Relaxed structures from a DFT study of Si substituting for Ni at the (011) twin boundary in MnP-type NiSi

They can include metastable forms and reference structures, such as a clean host or a free molecule. Learned potentials proposed many of the starting structures, and made any amorphous part.

A bicrystal and its third vector (Ni79Si81), relaxed in r2SCAN:
160
Lattice="5.111 6.4961 -0.0017 -5.111 6.4961 -0.0062 0.0126 -0.0175 28.8735" pbc="T T T"
Ni 1.276 2.064 -0.002
Ni -1.279 2.71 0.003
Ni -1.279 5.311 0.005
Ni 3.832 5.311 0
Ni -3.835 5.957 0.003
Ni 1.276 5.956 0.002
Ni 1.276 8.559 0.001
Ni -1.279 9.206 -0.006
Si -0.401 7.236 0.945
Si -0.401 0.739 0.952
Si 0.4 3.988 0.952
Si 0.398 10.484 0.951
Si -2.849 5.517 1.963
Si 2.262 5.518 1.962
Si -2.268 8.767 1.953
Si 2.845 8.764 1.961
Ni -1.221 4.189 2.689
Ni -3.894 7.44 2.684
Ni 1.217 7.441 2.69
Ni -1.22 10.686 2.682
Ni 1.313 3.642 3.074
Ni -1.318 6.889 3.064
Ni 3.796 6.888 3.07
Ni 1.314 10.136 3.07
Si -0.35 2.322 3.847
Si 0.343 5.572 3.841
Si -0.35 8.818 3.837
Si 0.347 12.066 3.844
Si -2.191 3.976 4.792
Si 2.925 3.973 4.792
Si -2.923 7.224 4.785
Si 2.189 7.222 4.791
Ni 1.24 2.675 5.585
Ni -1.244 5.927 5.591
Ni 3.873 5.924 5.586
Ni 1.239 9.171 5.585
Ni -1.319 2.092 5.934
Ni -3.795 5.342 5.932
Ni 1.315 5.337 5.918
Ni -1.314 8.588 5.924
Si 0.362 0.794 6.712
Si -0.37 4.043 6.705
Si 0.366 7.284 6.708
Si -0.363 10.537 6.703
Si -2.199 5.693 7.675
Si 2.916 5.69 7.663
Si -2.909 8.936 7.659
Si 2.193 8.937 7.666
Ni 1.236 4.393 8.415
Ni -1.232 7.633 8.443
Ni 3.865 7.634 8.449
Ni 1.238 10.879 8.447
Ni -1.327 3.811 8.795
Ni -3.796 7.057 8.795
Ni 1.319 7.056 8.8
Ni -1.311 10.304 8.789
Si 0.358 2.519 9.552
Si -0.348 5.746 9.582
Si 0.373 9.001 9.596
Si -0.356 12.249 9.578
Si -2.924 4.155 10.546
Si 2.178 4.16 10.508
Si -2.196 7.386 10.529
Si 2.891 7.404 10.542
Ni -1.242 2.849 11.319
Ni -1.248 9.331 11.28
Ni -3.87 6.096 11.361
Ni 1.238 6.083 11.361
Ni 1.326 2.287 11.624
Ni -1.322 5.507 11.663
Ni 3.759 5.5 11.652
Ni 1.324 8.779 11.721
Si -0.359 0.955 12.346
Si 0.316 4.201 12.45
Si -0.318 7.441 12.455
Si 0.271 10.697 12.451
Si -2.913 5.671 13.409
Si -2.118 9.068 13.363
Si 2.187 5.778 13.478
Si 2.971 8.991 13.451
Ni 1.284 3.708 14.442
Ni -1.252 4.445 14.408
Ni -1.36 7.111 14.435
Ni 3.933 7.116 14.44
Ni 1.284 7.668 14.432
Ni 1.289 10.269 14.423
Ni -1.292 10.926 14.415
Si -3.771 7.672 14.647
Si 0.388 5.773 15.395
Si -0.385 9 15.401
Si -0.494 2.602 15.489
Si 0.346 12.107 15.474
Si -2.81 4.178 16.412
Si 2.277 4.2 16.415
Si 2.888 7.416 16.42
Si -2.117 7.429 16.563
Ni 1.248 2.254 17.153
Ni -1.186 5.475 17.23
Ni 3.905 5.49 17.231
Ni 1.253 8.756 17.166
Ni -3.774 6.067 17.527
Ni 1.339 6.058 17.518
Ni -1.286 9.327 17.549
Ni -1.294 2.815 17.591
Si -0.335 0.876 18.346
Si 0.402 4.124 18.347
Si -0.299 7.385 18.345
Si 0.396 10.624 18.335
Si -2.174 5.723 19.3
Si 2.929 5.723 19.305
Si -2.898 8.977 19.279
Si 2.205 8.97 19.287
Ni -1.218 3.774 20.08
Ni -3.849 7.029 20.066
Ni 1.26 7.024 20.083
Ni -1.214 10.273 20.068
Ni 1.34 4.355 20.441
Ni -1.292 7.604 20.423
Ni 3.813 7.606 20.431
Ni 1.34 10.852 20.427
Si 0.381 2.408 21.208
Si -0.337 5.656 21.212
Si 0.381 8.91 21.212
Si -0.336 12.155 21.197
Si -2.171 4.007 22.166
Si 2.944 4.008 22.165
Si -2.898 7.255 22.159
Si 2.212 7.254 22.171
Ni -1.217 2.06 22.945
Ni -3.85 5.306 22.948
Ni -1.217 8.555 22.935
Ni 1.262 5.304 22.952
Ni 1.338 2.641 23.289
Ni -1.294 5.89 23.291
Ni 3.821 5.891 23.286
Ni 1.337 9.138 23.292
Si 0.389 0.694 24.083
Si -0.345 3.94 24.085
Si 0.388 7.188 24.084
Si -0.344 10.438 24.078
Si -2.88 5.535 25.033
Si 2.233 5.537 25.033
Si -2.184 8.784 25.023
Si 2.928 8.784 25.031
Ni 1.264 3.607 25.803
Ni -1.218 6.853 25.799
Ni 3.895 6.854 25.804
Ni 1.264 10.102 25.804
Ni -1.312 4.156 26.188
Ni -3.751 7.405 26.179
Ni 1.361 7.407 26.184
Ni -1.313 10.652 26.18
Si -0.267 2.236 26.916
Si 0.315 5.485 26.914
Si -0.268 8.73 26.908
Si 0.315 11.979 26.914
Si -2.931 3.953 27.925
Si 2.179 3.954 27.923
Si -2.132 7.2 27.918
Si 2.978 7.201 27.923
